Relaxed point defects in Cs4MgCd5Te8 (I222)

Each is one defect in a periodic cell, named by the atoms that it adds and removes. Nearby atoms may have rearranged, and its site needn't be the most stable one. Unless it was free, the lattice is the bulk crystal's, which may come from another functional.

Na in place of one Cd atom (Cd14Cs12Mg3NaTe24, charge -1), relaxed in r2SCAN+rVV10:
54
Lattice="0 13.0669 0 10.0544 6.5334 -7.7654 -10.0544 6.5334 -7.7654" pbc="T T T"
Te 1.515 21.303 -13.865
Te -1.861 24.508 -13.893
Te -1.609 17.967 -13.804
Te 1.999 14.695 -13.741
Cs -1.513 14.703 -11.65
Cs -4.9 17.981 -11.709
Cs 1.798 17.973 -11.732
Cs -1.816 21.243 -11.71
Cs 4.849 21.193 -11.716
Cs 1.565 11.443 -11.629
Te -5.18 8.159 -9.456
Te -1.812 11.357 -9.472
Te -4.84 14.792 -9.474
Te 1.809 14.767 -9.456
Te 5.146 17.911 -9.461
Te -1.49 17.965 -9.463
Te 1.515 8.18 -9.446
Te 4.872 11.349 -9.429
Mg 0.005 6.534 -7.766
Cd -3.362 9.479 -7.778
Cd 3.373 9.478 -7.753
Cd -6.773 10.019 -7.764
Cd 0.002 10.046 -7.769
Cd 6.779 10.019 -7.776
Cd -3.341 13.061 -7.776
Cd 3.341 13.063 -7.77
Cd -6.679 16.073 -7.76
Cd 0.002 16.09 -7.767
Cd 6.689 16.074 -7.777
Cd -3.315 16.634 -7.781
Cd 3.319 16.639 -7.758
Mg 6.669 19.614 -7.838
Mg -6.652 6.541 -7.701
Te -1.507 8.178 -6.086
Te 5.19 8.153 -6.074
Te -4.863 11.346 -6.107
Te 1.818 11.355 -6.067
Te -1.807 14.758 -6.086
Te 4.844 14.789 -6.073
Te -5.135 17.904 -6.07
Te 1.495 17.958 -6.067
Cs -1.558 11.448 -3.91
Cs 1.525 14.706 -3.881
Cs -1.797 4.903 -3.81
Cs 4.905 4.915 -3.831
Cs -4.84 8.127 -3.815
Cs 1.826 8.178 -3.828
Te -1.986 1.638 -1.802
Te 1.613 4.902 -1.736
Te -1.507 8.24 -1.679
Te 1.872 11.44 -1.644
Na 0.003 2.88 -0.001
Cd 0.001 6.433 -0.007
Cd 0.004 10.104 -0.004

Na in place of one Cd atom (Cd14Cs12Mg3NaTe24, charge +1), relaxed in r2SCAN+rVV10:
54
Lattice="0 13.0669 0 10.0544 6.5334 -7.7654 -10.0544 6.5334 -7.7654" pbc="T T T"
Cd -0.02 16.37 -15.287
Te -1.599 24.337 -13.932
Te 1.826 14.782 -13.826
Te -1.648 17.855 -13.554
Cs -5.023 11.412 -11.618
Cs -1.479 14.626 -11.56
Cs -4.943 17.927 -11.602
Cs 1.819 17.947 -11.624
Cs -1.811 21.197 -11.581
Cs 1.61 11.558 -11.489
Te 1.597 8.166 -9.541
Te -1.78 11.347 -9.471
Te -4.764 14.735 -9.508
Te 5.213 18.144 -9.455
Te -5.351 8.301 -9.418
Te 5.021 11.32 -9.385
Te 1.922 14.849 -9.392
Te -1.472 17.946 -9.363
Te -8.504 12.09 -8.756
Cd 6.759 16.263 -7.967
Cd -6.678 15.991 -7.899
Mg -6.822 6.535 -7.765
Cd 3.448 9.377 -7.78
Cd -3.35 9.503 -7.795
Cd 0.062 10.008 -7.833
Cd -3.274 13.063 -7.763
Cd 3.399 13.059 -7.773
Na 7.096 13.065 -7.785
Cd 3.447 16.749 -7.757
Mg 0.104 19.598 -7.77
Mg 6.946 19.599 -7.766
Cd 0.059 16.12 -7.704
Cd -3.353 16.626 -7.74
Cd 6.753 9.872 -7.568
Cd -6.686 10.149 -7.626
Te -8.493 14.05 -6.761
Te -1.47 8.183 -6.173
Te 5.02 14.802 -6.164
Te 5.209 7.987 -6.079
Te 1.924 11.277 -6.143
Te -1.784 14.789 -6.06
Te -5.343 17.842 -6.113
Te -4.758 11.387 -6.017
Te 1.594 17.963 -5.997
Cs -1.81 4.937 -3.952
Cs -1.472 11.511 -3.981
Cs 1.614 14.573 -4.049
Cs -4.934 8.2 -3.93
Cs 1.831 8.176 -3.907
Cs -5.022 14.711 -3.922
Te -1.633 8.292 -1.986
Te 1.83 11.348 -1.699
Te -1.601 1.797 -1.597
Cd -0.015 9.761 -0.235

Na in place of one Cd atom (Cd14Cs12Mg3NaTe24, atomic moments summing to 0.6 μB), relaxed in r2SCAN+rVV10:
54
Lattice="0 13.0669 0 10.0544 6.5334 -7.7654 -10.0544 6.5334 -7.7654" pbc="T T T"
Te 1.507 21.303 -13.871
Te -1.866 24.516 -13.895
Te -1.626 17.972 -13.813
Te 1.972 14.692 -13.734
Cs -4.91 17.985 -11.7
Cs 1.794 17.981 -11.717
Cs 4.838 21.192 -11.714
Cs -1.824 21.25 -11.703
Cs 1.559 11.431 -11.619
Cs -1.524 14.697 -11.639
Te -1.807 11.36 -9.469
Te -4.839 14.795 -9.47
Te 1.819 14.765 -9.456
Te 5.154 17.904 -9.47
Te -1.483 17.965 -9.461
Te -5.174 8.158 -9.448
Te 1.521 8.18 -9.447
Te 4.895 11.355 -9.431
Mg 0.009 6.54 -7.763
Cd -3.357 9.493 -7.778
Cd 3.368 9.497 -7.76
Cd -6.765 9.991 -7.757
Cd 0.002 10.036 -7.767
Cd 6.772 9.991 -7.772
Cd -3.351 13.054 -7.778
Cd 3.349 13.057 -7.77
Cd -6.682 16.072 -7.761
Cd 0.003 16.091 -7.766
Cd 6.691 16.072 -7.773
Cd -3.316 16.642 -7.783
Cd 3.325 16.64 -7.76
Mg 6.658 19.615 -7.843
Mg -6.652 6.541 -7.7
Te -1.513 8.178 -6.083
Te 5.177 8.152 -6.084
Te -4.88 11.349 -6.105
Te 1.816 11.359 -6.072
Te -1.817 14.755 -6.091
Te 4.847 14.785 -6.078
Te -5.146 17.902 -6.065
Te 1.496 17.954 -6.068
Cs -1.546 11.44 -3.917
Cs 1.538 14.701 -3.895
Cs -1.791 4.913 -3.825
Cs 4.912 4.913 -3.839
Cs -4.832 8.128 -3.819
Cs 1.831 8.184 -3.834
Te -1.97 1.638 -1.806
Te 1.633 4.905 -1.724
Te -1.501 8.234 -1.667
Te 1.876 11.444 -1.646
Na 0.002 2.897 -0.004
Cd 0.005 6.425 -0.004
Cd 0.003 10.122 -0.006
